Relaxed surfaces of Zn4Se3S (P-43m)

Miller indices refer to the conventional cell with roughly a = 5.7 Å. A slab's termination, or an adsorbate's site, needn't be the most stable one. Unless it was free, the lattice is the bulk crystal's, which may come from another functional.

A (110) slab (3 S, 9 Se and 12 Zn atoms), relaxed in r2SCAN with the first 8 atoms held:
24
Lattice="5.6315 0 0 0 7.9641 0 0 0 23.9477" pbc="T T F"
S 0 0 10.952
Zn 4.261 1.939 10.952
Se 0 3.982 10.952
Zn 4.261 6.026 10.952
Zn 1.371 0 12.891
Se 2.816 1.991 12.943
Se 2.816 5.973 12.943
Zn 1.371 3.982 12.996
Se 0.108 0 6.841
S 0.053 3.982 6.988
Zn 4.641 2.023 7.463
Zn 4.641 5.941 7.463
Zn 1.375 3.982 8.893
Zn 1.316 0 8.959
Se 2.789 1.976 8.986
Se 2.789 5.988 8.986
Se 5.596 0 14.898
S 5.592 3.982 14.881
Zn 4.217 2.049 15
Zn 4.217 5.916 15
Zn 1.83 0 16.404
Zn 1.712 3.982 16.351
Se 2.891 2.03 17.043
Se 2.891 5.934 17.043

A (210) slab (10 S, 30 Se and 40 Zn atoms), relaxed in r2SCAN:
80
Lattice="11.263 0 0 0 12.5924 0 0 0 26.5324" pbc="T T F"
Se 2.817 1.178 6.79
S 11.083 7.428 6.973
Zn 1.863 2.896 7.966
Se 8.565 5.059 8.045
Zn 10.378 9.197 8.006
Se 2.883 5.049 8.087
Se 0.109 11.359 8.115
Se 5.826 11.498 8.064
Zn 1.18 6.682 8.534
Zn 4.083 10.14 8.493
Zn 4.16 0.692 8.609
Zn 6.904 3.665 8.691
Zn 10.274 0.47 9.281
Zn 7.476 6.755 9.331
S 0.011 2.539 9.484
Se 8.426 8.913 9.527
Se 2.648 8.74 9.561
S 5.43 2.49 9.737
Zn 9.909 4.387 10.075
Zn 4.021 4.468 10.094
Zn 6.893 10.765 10.131
Zn 1.268 10.742 10.164
Se 8.397 0.044 10.744
Se 2.821 12.591 10.718
Se 5.589 6.311 10.766
Se 11.249 6.313 10.761
Zn 1.382 1.9 11.313
Zn 9.871 8.241 11.415
Zn 4.205 8.284 11.409
Zn 6.966 1.916 11.47
Se 8.425 3.806 11.99
S 5.579 10.103 11.984
S 11.21 10.093 12.027
Se 2.737 3.8 12.057
Zn 4.198 11.923 12.609
Zn 9.834 11.91 12.627
Zn 6.957 5.646 12.718
Zn 1.286 5.66 12.709
Se 11.208 1.275 13.198
Se 5.577 1.244 13.334
Se 2.774 7.552 13.265
Se 8.406 7.559 13.268
Zn 1.326 9.464 13.815
Zn 6.918 9.45 13.823
Zn 4.202 3.201 13.905
Zn 9.829 3.188 13.924
S 5.579 5.018 14.505
S 11.21 5.008 14.549
Se 2.793 11.305 14.542
Se 8.369 11.311 14.475
Zn 1.334 0.602 15.063
Zn 9.836 6.827 15.123
Zn 4.239 6.87 15.117
Zn 7.014 0.619 15.219
Se 2.765 2.475 15.788
Se 8.453 2.52 15.815
Se 5.617 8.798 15.771
Se 11.22 8.8 15.766
Zn 1.262 4.346 16.401
Zn 6.9 4.368 16.368
Zn 9.653 10.643 16.439
Zn 4.278 10.723 16.458
S 11.062 0.028 16.796
Se 2.794 6.198 17.006
Se 8.279 6.371 16.971
S 5.642 12.572 17.048
Zn 1.845 8.356 17.202
Zn 4.642 2.049 17.251
Zn 1.272 11.446 17.842
Zn 9.792 1.827 17.923
Zn 9.714 4.971 18.039
Zn 6.811 8.429 17.998
Se 5.74 3.752 18.418
Se 8.514 10.062 18.445
Se 0.195 3.613 18.468
Zn 4.747 5.914 18.527
Se 2.933 10.052 18.488
Zn 7.495 12.215 18.567
S 5.451 7.683 19.559
Se 8.448 1.341 19.743

A (100) slab (3 S, 9 Se and 12 Zn atoms), relaxed in r2SCAN with the first 12 atoms held:
24
Lattice="5.6315 0 0 0 5.6315 0 0 0 30.8345" pbc="T T F"
Zn 4.261 1.371 12.601
Zn 1.371 4.261 12.601
S 0 0 13.972
Se 2.816 2.816 13.972
Zn 1.371 1.371 15.343
Zn 4.261 4.261 15.343
Se 2.816 0 16.788
Se 0 2.816 16.788
Zn 4.261 1.371 18.233
Zn 1.371 4.261 18.233
S 0 0 19.604
Se 2.816 2.816 19.604
Se 2.962 2.669 8.244
Zn 1.378 4.254 8.186
S 5.511 0.12 8.432
Zn 1.395 1.408 9.734
Zn 4.224 4.236 9.734
Se 0.001 2.825 11.181
Se 2.807 5.63 11.181
Zn 1.363 1.363 20.975
Zn 4.269 4.269 20.975
Se 0.174 2.985 22.45
Se 2.647 5.458 22.45
Zn 4.174 1.457 22.612

A (100) slab (3 S, 9 Se and 12 Zn atoms), relaxed in r2SCAN:
24
Lattice="5.6315 0 0 0 5.6315 0 0 0 30.8345" pbc="T T F"
Se 2.816 0 6.85
Zn 3.947 0.973 8.59
Zn 1.685 4.659 8.59
Se 2.816 2.816 9.804
S 0 0 9.895
Zn 1.368 1.428 11.217
Zn 4.264 4.203 11.217
Se 2.816 0 12.614
Se 0 2.816 12.671
Zn 4.246 1.352 14.065
Zn 1.385 4.28 14.065
S 0 0 15.417
Se 2.816 2.816 15.417
Zn 1.352 1.385 16.769
Zn 4.28 4.246 16.769
Se 2.816 0 18.163
Se 0 2.816 18.221
Zn 4.203 1.368 19.617
Zn 1.428 4.264 19.617
S 0 0 20.939
Se 2.816 2.816 21.03
Zn 0.973 1.685 22.244
Zn 4.659 3.947 22.244
Se 0 2.816 23.984

A (110) slab (5 S, 15 Se and 20 Zn atoms), relaxed in r2SCAN with the first 16 atoms held:
40
Lattice="5.6315 0 0 0 7.9641 0 0 0 31.9118" pbc="T T F"
Zn 1.371 0 12.891
Se 2.816 1.991 12.943
Se 2.816 5.973 12.943
Zn 1.371 3.982 12.996
Se 0 0 14.934
Zn 4.261 2.044 14.934
S 0 3.982 14.934
Zn 4.261 5.921 14.934
Se 2.816 1.991 16.925
Zn 1.371 3.982 16.873
Se 2.816 5.973 16.925
Zn 1.371 0 16.978
S 0 0 18.916
Zn 4.261 1.939 18.916
Se 0 3.982 18.916
Zn 4.261 6.026 18.916
Se 0.12 0 6.852
S 0.066 3.982 7.007
Zn 4.654 2.022 7.481
Zn 4.654 5.942 7.481
Zn 1.395 3.982 8.907
Zn 1.341 0 8.961
Se 2.807 1.977 9.01
Se 2.807 5.987 9.01
S 0.011 0 10.955
Zn 4.273 1.936 10.991
Se 0.011 3.982 10.968
Zn 4.273 6.028 10.991
Zn 1.378 0 20.812
Se 2.839 1.983 20.914
Zn 1.41 3.982 20.892
Se 2.839 5.981 20.914
Se 5.628 0 22.846
S 5.629 3.982 22.806
Zn 4.258 2.053 22.967
Zn 4.258 5.912 22.967
Zn 1.864 0 24.348
Zn 1.734 3.982 24.292
Se 2.915 2.034 24.997
Se 2.915 5.93 24.997
